Relaxed structures from a DFT study of NF3 adsorbed on hydroxylated monoclinic HfO2(-111), with 2.3 terminal OH, 2.3 bridging OH and 2.3 H2O per nm²

They can include metastable forms and reference structures, such as a clean host or a free molecule. Learned potentials proposed many of the starting structures, and made any amorphous part.

A slab (F3H24Hf36NO84), relaxed in r2SCAN+rVV10 with the first 54 atoms held:
148
Lattice="11.8704 0 0 -4.9449 11.0328 0 0 0 28" pbc="T T F"
H 5.781 0.335 5.001
H 0.175 4.016 5.002
H 6.436 7.677 5
H 2.74 1.61 5.149
H 3.403 8.965 5.148
O 3.085 2.509 5.249
H 2.27 3.106 5.204
H 9.008 5.277 5.155
O -2.521 6.178 5.25
H 8.532 6.772 5.204
O 3.746 9.864 5.249
H 2.93 10.46 5.204
O 6.57 0.337 5.549
O 0.965 4.016 5.55
O 7.226 7.679 5.548
H 7.351 2.435 5.778
H 1.745 6.111 5.779
H -3.86 9.795 5.774
O 7.866 3.129 6.224
O 2.26 6.805 6.224
O -3.345 10.486 6.223
O 10.631 0.476 6.784
O 5.026 4.154 6.785
O -0.58 7.831 6.784
O 4.208 0.469 6.934
O -1.397 4.146 6.936
O 4.867 7.824 6.936
Hf 9.511 2.274 7.338
Hf 3.906 5.952 7.338
Hf -1.699 9.63 7.337
Hf 3.778 2.548 7.42
Hf -1.828 6.225 7.42
Hf 4.438 9.903 7.42
O 8.237 0.675 7.487
O 2.632 4.353 7.487
O -2.974 8.031 7.483
Hf 6.253 0.118 7.598
O 1.75 1.951 7.561
Hf 0.649 3.796 7.598
O 8.016 5.628 7.565
Hf 6.913 7.473 7.598
O 2.41 9.307 7.561
Hf 0.501 0.396 7.899
Hf 6.766 4.074 7.9
Hf 1.161 7.751 7.899
O 5.815 2.093 8.199
O 0.21 5.771 8.199
O 6.476 9.449 8.198
O -0.583 2.231 8.48
O 5.682 5.909 8.48
O 0.077 9.586 8.479
O 8.479 3.11 8.806
O 2.873 6.789 8.806
O -2.731 10.466 8.805
O 3.738 2.847 9.461
O -1.867 6.524 9.459
O 4.399 10.202 9.46
O 6.619 0.162 9.84
O 1.013 3.839 9.84
O 7.279 7.515 9.839
O 0.205 0.294 10.022
O 6.47 3.969 10.022
O 0.864 7.646 10.021
Hf 5.461 1.995 10.361
Hf -0.143 5.671 10.36
Hf 6.122 9.349 10.36
O 4.206 0.415 10.607
Hf -0.265 2.294 10.627
O -1.399 4.091 10.608
Hf 6 5.969 10.617
O 4.866 7.768 10.607
Hf 0.396 9.646 10.617
O 9.646 1.683 10.816
Hf 8.512 3.484 10.811
O 4.04 5.361 10.811
Hf 2.903 7.161 10.81
O -1.564 9.038 10.812
Hf -2.702 10.841 10.808
Hf 8.393 0.099 11.038
Hf 2.787 3.779 11.041
Hf -2.817 7.457 11.037
O 1.771 1.806 11.397
O 8.036 5.48 11.397
O 2.432 9.157 11.396
O 7.234 1.938 11.576
O 1.626 5.613 11.576
O -3.978 9.294 11.57
O 4.516 2.932 11.942
O -1.091 6.601 11.941
O 5.174 10.28 11.94
O -0.25 2.643 12.644
O 6.015 6.313 12.631
O 0.412 9.994 12.628
O 3.23 7.216 12.944
O -2.377 10.896 12.94
O 8.838 3.545 12.952
O 2.434 3.677 13.192
O -3.176 7.359 13.18
O 3.089 11.024 13.184
Hf 1.481 1.698 13.524
Hf 7.744 5.379 13.522
Hf 2.141 9.054 13.524
Hf 7.597 1.959 13.797
Hf 1.991 5.643 13.808
Hf -3.617 9.321 13.799
O 0.237 0.136 13.868
O 5.607 1.412 13.892
O 6.51 3.813 13.884
O 0.003 5.089 13.933
O 0.896 7.494 13.856
O 6.268 8.764 13.901
Hf 4.473 3.222 13.976
Hf -1.135 6.91 13.969
Hf 5.13 10.576 13.973
Hf -1.277 3.503 14.126
Hf 4.993 7.176 14.099
Hf -0.611 10.856 14.093
O 9.636 1.607 14.47
O 4.037 5.294 14.485
O -1.574 8.978 14.479
O 3.226 1.624 14.635
O -2.387 5.327 14.624
O 3.882 8.977 14.636
O 0.415 2.641 15.197
O 6.655 6.335 15.2
O 1.044 10.011 15.195
H 0.934 3.337 15.636
H 7.169 7.045 15.625
H 1.558 10.726 15.617
O 7.261 1.636 15.838
O -3.944 9.042 15.846
O 1.679 5.422 15.86
H 5.958 2.603 16.205
O 5.167 3.223 16.166
H 0.374 6.361 16.2
O -0.44 6.955 16.156
H -0.094 7.857 16.236
H 6.621 9.976 16.198
O 5.816 10.583 16.161
H 11.121 0.442 16.273
H 5.542 4.109 16.265
H 8.044 1.576 16.39
H 2.477 5.422 16.396
H -3.151 9.041 16.389
N 10.054 3.571 16.765
F 8.848 4.068 17.169
F 10.109 2.363 17.439
F -0.924 4.333 17.459

A slab (F3H24Hf36NO84), relaxed in r2SCAN+rVV10 with the first 54 atoms held:
148
Lattice="11.8704 0 0 -4.9449 11.0328 0 0 0 28" pbc="T T F"
H 5.781 0.335 5.001
H 0.175 4.016 5.002
H 6.436 7.677 5
H 2.74 1.61 5.149
H 3.403 8.965 5.148
O 3.085 2.509 5.249
H 2.27 3.106 5.204
H 9.008 5.277 5.155
O -2.521 6.178 5.25
H 8.532 6.772 5.204
O 3.746 9.864 5.249
H 2.93 10.46 5.204
O 6.57 0.337 5.549
O 0.965 4.016 5.55
O 7.226 7.679 5.548
H 7.351 2.435 5.778
H 1.745 6.111 5.779
H -3.86 9.795 5.774
O 7.866 3.129 6.224
O 2.26 6.805 6.224
O -3.345 10.486 6.223
O 10.631 0.476 6.784
O 5.026 4.154 6.785
O -0.58 7.831 6.784
O 4.208 0.469 6.934
O -1.397 4.146 6.936
O 4.867 7.824 6.936
Hf 9.511 2.274 7.338
Hf 3.906 5.952 7.338
Hf -1.699 9.63 7.337
Hf 3.778 2.548 7.42
Hf -1.828 6.225 7.42
Hf 4.438 9.903 7.42
O 8.237 0.675 7.487
O 2.632 4.353 7.487
O -2.974 8.031 7.483
Hf 6.253 0.118 7.598
O 1.75 1.951 7.561
Hf 0.649 3.796 7.598
O 8.016 5.628 7.565
Hf 6.913 7.473 7.598
O 2.41 9.307 7.561
Hf 0.501 0.396 7.899
Hf 6.766 4.074 7.9
Hf 1.161 7.751 7.899
O 5.815 2.093 8.199
O 0.21 5.771 8.199
O 6.476 9.449 8.198
O -0.583 2.231 8.48
O 5.682 5.909 8.48
O 0.077 9.586 8.479
O 8.479 3.11 8.806
O 2.873 6.789 8.806
O -2.731 10.466 8.805
O 3.738 2.847 9.461
O -1.867 6.524 9.459
O 4.398 10.202 9.459
O 6.619 0.161 9.839
O 1.014 3.839 9.84
O 7.279 7.516 9.838
O 0.205 0.294 10.022
O 6.47 3.969 10.022
O 0.864 7.646 10.021
Hf 5.461 1.995 10.361
Hf -0.143 5.671 10.359
Hf 6.122 9.349 10.359
O 4.206 0.415 10.606
Hf -0.266 2.295 10.628
O -1.399 4.091 10.606
Hf 6 5.969 10.617
O 4.866 7.768 10.606
Hf 0.396 9.646 10.617
O 9.647 1.682 10.817
Hf 8.512 3.484 10.811
O 4.041 5.36 10.812
Hf 2.904 7.161 10.81
O -1.564 9.039 10.812
Hf -2.702 10.842 10.809
Hf 8.393 0.099 11.038
Hf 2.787 3.779 11.041
Hf -2.817 7.458 11.036
O 1.77 1.807 11.398
O 8.036 5.481 11.395
O 2.432 9.156 11.395
O 7.234 1.938 11.575
O 1.626 5.614 11.576
O -3.978 9.296 11.569
O 4.516 2.929 11.943
O -1.089 6.604 11.939
O 5.173 10.279 11.939
O -0.251 2.649 12.645
O 6.015 6.316 12.631
O 0.413 9.995 12.629
O 3.23 7.216 12.944
O -2.375 10.897 12.94
O 8.84 3.545 12.952
O 2.435 3.677 13.192
O -3.175 7.361 13.178
O 3.087 11.023 13.183
Hf 1.481 1.7 13.525
Hf 7.745 5.38 13.518
Hf 2.143 9.054 13.524
Hf 7.601 1.96 13.797
Hf 1.991 5.641 13.809
Hf -3.616 9.322 13.799
O 0.238 0.136 13.861
O 5.611 1.413 13.902
O 6.509 3.815 13.878
O 0.004 5.088 13.927
O 0.898 7.494 13.86
O 6.27 8.763 13.904
Hf 4.474 3.222 13.976
Hf -1.133 6.91 13.967
Hf 5.13 10.577 13.971
Hf -1.273 3.502 14.131
Hf 4.993 7.176 14.099
Hf -0.61 10.856 14.094
O 9.64 1.601 14.46
O 4.038 5.295 14.487
O -1.573 8.978 14.48
O 3.226 1.624 14.635
O -2.386 5.331 14.615
O 3.882 8.977 14.637
O 0.408 2.634 15.196
O 6.659 6.337 15.202
O 1.046 10.01 15.196
H 7.17 7.057 15.616
H 1.56 10.719 15.623
H 0.917 3.326 15.654
O 7.281 1.664 15.844
O -3.943 9.045 15.846
O 1.672 5.409 15.859
H 5.969 2.624 16.209
O 5.172 3.236 16.166
H 0.367 6.337 16.199
O -0.443 6.939 16.157
H -0.09 7.835 16.247
H 6.622 9.992 16.2
O 5.821 10.601 16.157
H 11.128 0.461 16.253
H 5.538 4.128 16.252
H 8.078 1.591 16.377
H 2.466 5.412 16.401
H -3.147 9.047 16.386
F 10.094 3.578 16.692
N 8.841 4.2 17.07
F 9.269 5.371 17.583
F 8.548 3.474 18.2

A slab (F3H24Hf36NO84), relaxed in r2SCAN+rVV10 with the first 54 atoms held:
148
Lattice="11.8704 0 0 -4.9449 11.0328 0 0 0 28" pbc="T T F"
H 5.781 0.335 5.001
H 0.175 4.016 5.002
H 6.436 7.677 5
H 2.74 1.61 5.149
H 3.403 8.965 5.148
O 3.085 2.509 5.249
H 2.27 3.106 5.204
H 9.008 5.277 5.155
O -2.521 6.178 5.25
H 8.532 6.772 5.204
O 3.746 9.864 5.249
H 2.93 10.46 5.204
O 6.57 0.337 5.549
O 0.965 4.016 5.55
O 7.226 7.679 5.548
H 7.351 2.435 5.778
H 1.745 6.111 5.779
H -3.86 9.795 5.774
O 7.866 3.129 6.224
O 2.26 6.805 6.224
O -3.345 10.486 6.223
O 10.631 0.476 6.784
O 5.026 4.154 6.785
O -0.58 7.831 6.784
O 4.208 0.469 6.934
O -1.397 4.146 6.936
O 4.867 7.824 6.936
Hf 9.511 2.274 7.338
Hf 3.906 5.952 7.338
Hf -1.699 9.63 7.337
Hf 3.778 2.548 7.42
Hf -1.828 6.225 7.42
Hf 4.438 9.903 7.42
O 8.237 0.675 7.487
O 2.632 4.353 7.487
O -2.974 8.031 7.483
Hf 6.253 0.118 7.598
O 1.75 1.951 7.561
Hf 0.649 3.796 7.598
O 8.016 5.628 7.565
Hf 6.913 7.473 7.598
O 2.41 9.307 7.561
Hf 0.501 0.396 7.899
Hf 6.766 4.074 7.9
Hf 1.161 7.751 7.899
O 5.815 2.093 8.199
O 0.21 5.771 8.199
O 6.476 9.449 8.198
O -0.583 2.231 8.48
O 5.682 5.909 8.48
O 0.077 9.586 8.479
O 8.479 3.11 8.806
O 2.873 6.789 8.806
O -2.731 10.466 8.805
O 3.738 2.845 9.46
O -1.867 6.525 9.459
O 4.399 10.201 9.46
O 6.618 0.161 9.84
O 1.013 3.838 9.838
O 7.279 7.516 9.839
O 0.205 0.291 10.021
O 6.47 3.969 10.022
O 0.864 7.649 10.022
Hf 5.462 1.993 10.36
Hf -0.144 5.672 10.36
Hf 6.122 9.35 10.361
O 4.206 0.413 10.606
Hf -0.265 2.291 10.616
O -1.4 4.091 10.606
Hf 6.001 5.969 10.618
O 4.867 7.769 10.608
Hf 0.394 9.649 10.627
O 9.645 1.683 10.811
Hf 8.509 3.483 10.811
O 4.041 5.361 10.81
Hf 2.904 7.163 10.809
O -1.564 9.037 10.815
Hf -2.699 10.838 10.812
Hf 8.393 0.101 11.04
Hf 2.788 3.78 11.037
Hf -2.817 7.454 11.039
O 1.771 1.802 11.396
O 8.037 5.48 11.398
O 2.43 9.161 11.396
O 7.231 1.936 11.576
O 1.627 5.616 11.569
O -3.976 9.293 11.575
O 4.516 2.927 11.941
O -1.091 6.603 11.94
O 5.177 10.285 11.941
O -0.252 2.638 12.63
O 6.016 6.313 12.63
O 0.407 10 12.643
O 8.833 3.538 12.944
O 3.23 7.215 12.94
O -2.37 10.896 12.95
O 2.43 3.681 13.179
O -3.174 7.349 13.186
O 3.095 11.03 13.19
Hf 1.478 1.7 13.519
Hf 7.746 5.376 13.527
Hf 2.142 9.052 13.523
Hf 7.596 1.962 13.807
Hf 1.989 5.642 13.799
Hf -3.612 9.316 13.8
O 0.243 0.136 13.881
O 5.608 1.41 13.924
O 6.504 3.815 13.869
O 0.003 5.087 13.903
O 0.898 7.489 13.863
O 6.269 8.766 13.893
Hf 4.472 3.229 13.971
Hf -1.134 6.899 13.975
Hf 5.133 10.575 13.975
Hf -1.273 3.498 14.098
Hf 4.995 7.177 14.096
Hf -0.612 10.855 14.13
O 9.641 1.617 14.486
O 4.033 5.297 14.484
O -1.572 8.966 14.481
O 3.215 1.645 14.618
O 9.488 5.299 14.636
O 3.887 8.977 14.633
O 0.392 2.663 15.198
O 6.654 6.338 15.196
O 1.075 9.986 15.188
H 0.903 3.381 15.614
H 7.168 7.052 15.621
H 1.581 10.68 15.645
O 1.663 5.362 15.847
O -3.951 9.004 15.841
O 7.275 1.715 15.857
H 5.979 2.635 16.194
O 5.162 3.231 16.163
H 0.358 6.305 16.202
O -0.446 6.912 16.159
H 6.621 9.957 16.198
O 5.821 10.571 16.164
H 11.13 0.428 16.271
H 5.507 4.129 16.272
H -0.089 7.805 16.265
H 8.069 1.719 16.399
H 2.459 5.363 16.385
H -3.159 9.005 16.385
F 4.043 0.036 16.754
F 1.976 0.491 17.201
N 3.219 1.052 17.352
F 3.475 0.82 18.675

A slab (F3H24Hf36NO84), relaxed in r2SCAN+rVV10 with the first 54 atoms held:
148
Lattice="11.8704 0 0 -4.9449 11.0328 0 0 0 28" pbc="T T F"
H 5.781 0.335 5.001
H 0.175 4.016 5.002
H 6.436 7.677 5
H 2.74 1.61 5.149
H 3.403 8.965 5.148
O 3.085 2.509 5.249
H 2.27 3.106 5.204
H 9.008 5.277 5.155
O -2.521 6.178 5.25
H 8.532 6.772 5.204
O 3.746 9.864 5.249
H 2.93 10.46 5.204
O 6.57 0.337 5.549
O 0.965 4.016 5.55
O 7.226 7.679 5.548
H 7.351 2.435 5.778
H 1.745 6.111 5.779
H -3.86 9.795 5.774
O 7.866 3.129 6.224
O 2.26 6.805 6.224
O -3.345 10.486 6.223
O 10.631 0.476 6.784
O 5.026 4.154 6.785
O -0.58 7.831 6.784
O 4.208 0.469 6.934
O -1.397 4.146 6.936
O 4.867 7.824 6.936
Hf 9.511 2.274 7.338
Hf 3.906 5.952 7.338
Hf -1.699 9.63 7.337
Hf 3.778 2.548 7.42
Hf -1.828 6.225 7.42
Hf 4.438 9.903 7.42
O 8.237 0.675 7.487
O 2.632 4.353 7.487
O -2.974 8.031 7.483
Hf 6.253 0.118 7.598
O 1.75 1.951 7.561
Hf 0.649 3.796 7.598
O 8.016 5.628 7.565
Hf 6.913 7.473 7.598
O 2.41 9.307 7.561
Hf 0.501 0.396 7.899
Hf 6.766 4.074 7.9
Hf 1.161 7.751 7.899
O 5.815 2.093 8.199
O 0.21 5.771 8.199
O 6.476 9.449 8.198
O -0.583 2.231 8.48
O 5.682 5.909 8.48
O 0.077 9.586 8.479
O 8.479 3.11 8.806
O 2.873 6.789 8.806
O -2.731 10.466 8.805
O 3.739 2.85 9.46
O -1.866 6.526 9.459
O 4.399 10.204 9.459
O 6.619 0.162 9.839
O 1.014 3.84 9.84
O 7.279 7.516 9.838
O 0.205 0.294 10.022
O 6.471 3.97 10.022
O 0.865 7.647 10.021
Hf 5.462 1.995 10.36
Hf -0.142 5.671 10.359
Hf 6.122 9.35 10.359
O 4.206 0.415 10.602
Hf -0.265 2.296 10.627
O -1.4 4.092 10.603
Hf 6.001 5.97 10.617
O 4.866 7.769 10.603
Hf 0.396 9.648 10.617
O 9.648 1.683 10.819
Hf 8.512 3.485 10.812
O 4.042 5.361 10.815
Hf 2.904 7.161 10.81
O -1.563 9.039 10.814
Hf -2.701 10.843 10.808
Hf 8.393 0.101 11.039
Hf 2.788 3.78 11.041
Hf -2.817 7.458 11.036
O 1.77 1.808 11.395
O 8.037 5.481 11.396
O 2.433 9.158 11.394
O 7.235 1.94 11.574
O 1.626 5.614 11.576
O -3.978 9.295 11.569
O 4.514 2.923 11.943
O -1.091 6.6 11.941
O 5.171 10.277 11.94
O -0.248 2.655 12.643
O 6.019 6.324 12.629
O 0.417 10.005 12.628
O 3.231 7.219 12.942
O -2.372 10.9 12.938
O 8.844 3.548 12.954
O 2.436 3.68 13.192
O -3.173 7.362 13.181
O 3.088 11.027 13.187
Hf 1.484 1.701 13.521
Hf 7.747 5.383 13.519
Hf 2.145 9.056 13.521
Hf 7.602 1.966 13.801
Hf 1.992 5.645 13.809
O 0.897 7.497 13.847
Hf -3.614 9.325 13.798
O 0.239 0.138 13.854
O 5.616 1.415 13.914
O 6.506 3.821 13.859
O 0.005 5.091 13.938
O 6.273 8.766 13.909
Hf 4.476 3.226 13.976
Hf -1.133 6.912 13.969
Hf 5.132 10.579 13.972
Hf -1.272 3.502 14.132
Hf 4.995 7.179 14.098
Hf -0.609 10.86 14.094
O 9.646 1.602 14.459
O 4.037 5.3 14.483
O -1.57 8.982 14.475
O 3.228 1.625 14.633
O -2.386 5.331 14.628
O 3.882 8.979 14.637
O 0.418 2.631 15.189
O 6.653 6.333 15.201
O 1.042 10.001 15.199
H 7.167 7.044 15.626
H 1.56 10.695 15.642
H 0.928 3.318 15.65
O -3.934 9.06 15.848
O 7.286 1.734 15.851
O 1.678 5.437 15.863
H 5.983 2.661 16.199
O 5.17 3.259 16.158
H 5.518 4.158 16.246
H 0.379 6.381 16.201
O -0.43 6.983 16.154
H -0.072 7.882 16.211
H 6.632 10 16.198
O 5.826 10.605 16.156
H 11.128 0.467 16.252
H 8.08 1.736 16.391
H 2.475 5.443 16.4
H -3.136 9.065 16.384
F 9.922 3.387 16.626
F 8.427 4.785 17.346
N 9.775 4.624 17.378
F 9.979 4.155 18.645

A slab (F3H24Hf36NO84), relaxed in r2SCAN+rVV10 with the first 54 atoms held:
148
Lattice="11.8704 0 0 -4.9449 11.0328 0 0 0 28" pbc="T T F"
H 5.781 0.335 5.001
H 0.175 4.016 5.002
H 6.436 7.677 5
H 2.74 1.61 5.149
H 3.403 8.965 5.148
O 3.085 2.509 5.249
H 2.27 3.106 5.204
H 9.008 5.277 5.155
O -2.521 6.178 5.25
H 8.532 6.772 5.204
O 3.746 9.864 5.249
H 2.93 10.46 5.204
O 6.57 0.337 5.549
O 0.965 4.016 5.55
O 7.226 7.679 5.548
H 7.351 2.435 5.778
H 1.745 6.111 5.779
H -3.86 9.795 5.774
O 7.866 3.129 6.224
O 2.26 6.805 6.224
O -3.345 10.486 6.223
O 10.631 0.476 6.784
O 5.026 4.154 6.785
O -0.58 7.831 6.784
O 4.208 0.469 6.934
O -1.397 4.146 6.936
O 4.867 7.824 6.936
Hf 9.511 2.274 7.338
Hf 3.906 5.952 7.338
Hf -1.699 9.63 7.337
Hf 3.778 2.548 7.42
Hf -1.828 6.225 7.42
Hf 4.438 9.903 7.42
O 8.237 0.675 7.487
O 2.632 4.353 7.487
O -2.974 8.031 7.483
Hf 6.253 0.118 7.598
O 1.75 1.951 7.561
Hf 0.649 3.796 7.598
O 8.016 5.628 7.565
Hf 6.913 7.473 7.598
O 2.41 9.307 7.561
Hf 0.501 0.396 7.899
Hf 6.766 4.074 7.9
Hf 1.161 7.751 7.899
O 5.815 2.093 8.199
O 0.21 5.771 8.199
O 6.476 9.449 8.198
O -0.583 2.231 8.48
O 5.682 5.909 8.48
O 0.077 9.586 8.479
O 8.479 3.11 8.806
O 2.873 6.789 8.806
O -2.731 10.466 8.805
O 3.733 2.847 9.462
O -1.866 6.51 9.454
O 4.396 10.184 9.463
O 6.615 0.159 9.839
O 1.016 3.834 9.84
O 7.274 7.527 9.852
O 0.209 0.287 10.02
O 6.465 3.974 10.024
O 0.861 7.643 10.02
Hf 5.46 2.004 10.364
Hf -0.132 5.662 10.353
Hf 6.112 9.349 10.358
O 4.202 0.416 10.598
Hf -0.265 2.289 10.62
O -1.39 4.086 10.623
O 4.865 7.77 10.635
Hf 0.391 9.643 10.609
Hf 5.992 5.975 10.667
O 9.644 1.678 10.786
Hf 8.509 3.479 10.801
O 4.038 5.359 10.819
Hf 2.907 7.154 10.821
O -1.578 9.039 10.801
Hf -2.694 10.855 10.799
Hf 8.388 0.11 11.034
Hf -2.81 7.443 11.02
Hf 2.79 3.77 11.052
O 1.764 1.804 11.404
O 8.045 5.475 11.378
O 2.423 9.153 11.39
O 7.231 1.946 11.558
O 1.631 5.61 11.574
O -3.984 9.298 11.601
O 4.513 2.93 11.947
O -1.083 6.601 11.921
O 5.207 10.313 11.948
O -0.274 2.572 12.646
O 0.37 9.983 12.618
O 6.021 6.287 12.685
O 8.834 3.527 12.93
O -2.411 10.895 12.925
O 3.228 7.212 12.984
O 8.019 0.017 13.138
O 2.411 3.656 13.197
O -3.158 7.335 13.16
Hf 7.751 5.345 13.486
Hf 2.108 9.061 13.5
Hf 1.469 1.69 13.552
Hf -3.639 9.304 13.714
Hf 7.581 1.949 13.803
Hf 1.995 5.634 13.801
O 0.876 7.49 13.843
O 5.595 1.391 13.878
O 6.513 3.788 13.902
O -0.001 5.08 13.883
Hf -1.133 6.878 13.947
O 6.28 8.747 13.943
Hf 4.474 3.224 14.001
Hf 5.124 10.601 13.971
O 0.268 0.095 14.079
Hf -1.277 3.486 14.106
Hf -0.635 10.858 14.093
Hf 4.949 7.192 14.242
O 9.631 1.612 14.474
O 4.027 5.251 14.468
O -1.647 8.992 14.506
O 3.847 9.065 14.533
O 3.208 1.603 14.627
O 9.497 5.291 14.623
F 6.828 6.302 15.103
O 0.401 2.695 15.191
O 1.014 10.005 15.183
H 0.91 3.401 15.624
H 1.534 10.722 15.6
O 7.263 1.528 15.822
O 1.66 5.455 15.852
H 7.496 7.77 15.906
O -3.847 8.597 15.924
O -0.454 6.985 16.143
H 5.902 2.451 16.199
O 5.085 3.025 16.159
H 0.349 6.371 16.195
H -0.073 7.875 16.18
H -2.956 8.364 16.222
O 5.435 10.272 16.248
F 4.919 7.486 16.257
H 8.06 1.513 16.36
H 2.462 5.487 16.383
H 5.193 9.332 16.386
H 6.365 10.351 16.495
H 5.308 3.842 16.644
F 5.689 5.066 17.811
N 4.401 6.021 18.072
O 4.632 6.733 18.898

A slab (F3H24Hf36NO84), relaxed in r2SCAN+rVV10 with the first 54 atoms held:
148
Lattice="11.8704 0 0 -4.9449 11.0328 0 0 0 28" pbc="T T F"
H 5.781 0.335 5.001
H 0.175 4.016 5.002
H 6.436 7.677 5
H 2.74 1.61 5.149
H 3.403 8.965 5.148
O 3.085 2.509 5.249
H 2.27 3.106 5.204
H 9.008 5.277 5.155
O -2.521 6.178 5.25
H 8.532 6.772 5.204
O 3.746 9.864 5.249
H 2.93 10.46 5.204
O 6.57 0.337 5.549
O 0.965 4.016 5.55
O 7.226 7.679 5.548
H 7.351 2.435 5.778
H 1.745 6.111 5.779
H -3.86 9.795 5.774
O 7.866 3.129 6.224
O 2.26 6.805 6.224
O -3.345 10.486 6.223
O 10.631 0.476 6.784
O 5.026 4.154 6.785
O -0.58 7.831 6.784
O 4.208 0.469 6.934
O -1.397 4.146 6.936
O 4.867 7.824 6.936
Hf 9.511 2.274 7.338
Hf 3.906 5.952 7.338
Hf -1.699 9.63 7.337
Hf 3.778 2.548 7.42
Hf -1.828 6.225 7.42
Hf 4.438 9.903 7.42
O 8.237 0.675 7.487
O 2.632 4.353 7.487
O -2.974 8.031 7.483
Hf 6.253 0.118 7.598
O 1.75 1.951 7.561
Hf 0.649 3.796 7.598
O 8.016 5.628 7.565
Hf 6.913 7.473 7.598
O 2.41 9.307 7.561
Hf 0.501 0.396 7.899
Hf 6.766 4.074 7.9
Hf 1.161 7.751 7.899
O 5.815 2.093 8.199
O 0.21 5.771 8.199
O 6.476 9.449 8.198
O -0.583 2.231 8.48
O 5.682 5.909 8.48
O 0.077 9.586 8.479
O 8.479 3.11 8.806
O 2.873 6.789 8.806
O -2.731 10.466 8.805
O 3.735 2.843 9.456
O -1.867 6.53 9.462
O 4.399 10.186 9.451
O 6.62 0.15 9.832
O 1.016 3.846 9.844
O 7.27 7.515 9.85
O 0.206 0.294 10.019
O 6.466 3.977 10.025
O 0.868 7.642 10.022
Hf 5.469 1.985 10.341
Hf -0.155 5.68 10.362
Hf 6.129 9.346 10.357
O 4.21 0.408 10.601
Hf -0.267 2.294 10.612
O -1.402 4.095 10.591
O 4.866 7.765 10.635
Hf 0.394 9.638 10.613
Hf 5.993 5.978 10.678
O 9.648 1.688 10.808
Hf 8.503 3.499 10.799
O 4.031 5.352 10.819
Hf 2.917 7.154 10.821
O -1.564 9.036 10.803
Hf -2.7 10.834 10.807
Hf 8.4 0.104 11.015
Hf 2.785 3.771 11.032
Hf -2.822 7.46 11.047
O 1.777 1.802 11.392
O 8.03 5.496 11.394
O 2.441 9.14 11.399
O 7.23 1.946 11.547
O 1.621 5.623 11.593
O -3.977 9.294 11.569
O 4.516 2.906 11.921
O 5.18 10.282 11.92
O -1.095 6.602 11.95
O -0.232 2.674 12.619
O 0.4 9.964 12.624
O 5.97 6.268 12.709
O 8.834 3.535 12.913
O -2.364 10.884 12.937
O 3.254 7.185 13.03
O 8.036 0.026 13.124
O 2.464 3.682 13.187
O -3.174 7.37 13.195
Hf 1.485 1.7 13.507
Hf 7.72 5.373 13.515
Hf 2.145 9.058 13.509
O 0.232 0.165 13.768
Hf 7.605 1.957 13.762
Hf 1.931 5.655 13.773
Hf -3.608 9.338 13.819
O 5.612 1.362 13.853
Hf 4.504 3.104 13.936
O 6.508 3.764 13.873
O -0.001 5.093 13.905
O 0.888 7.496 13.883
Hf 5.134 10.64 13.941
Hf -1.153 6.913 13.997
O 6.284 8.813 13.975
Hf -1.29 3.511 14.078
Hf -0.615 10.803 14.105
Hf 5.009 7.301 14.293
O 9.626 1.651 14.466
O -1.561 8.957 14.488
O 3.229 1.585 14.632
O 4.031 5.172 14.586
O 9.483 5.282 14.609
O 3.875 9.12 14.573
O 0.367 2.622 15.186
O 6.754 6.281 15.154
O 1.111 10.06 15.163
H 3.918 5.286 15.544
H 1.603 10.832 15.521
H 0.898 3.241 15.706
O 7.257 1.539 15.8
F 1.771 5.417 15.783
H 7.191 6.734 15.881
O -3.852 9.402 15.864
O 5.818 10.741 16.117
H 11.071 0.623 16.198
H 5.955 2.474 16.186
O 5.191 3.131 16.155
H 0.224 6.154 16.199
O -0.556 6.746 16.164
F 4.453 7.104 16.188
H 6.662 10.185 16.191
H 5.628 3.983 16.297
H 8.044 1.529 16.352
H -3.077 9.38 16.43
H -0.262 7.537 16.676
N 2.108 8.47 16.966
O 2.808 9.072 17.573
F 0.571 8.514 17.7
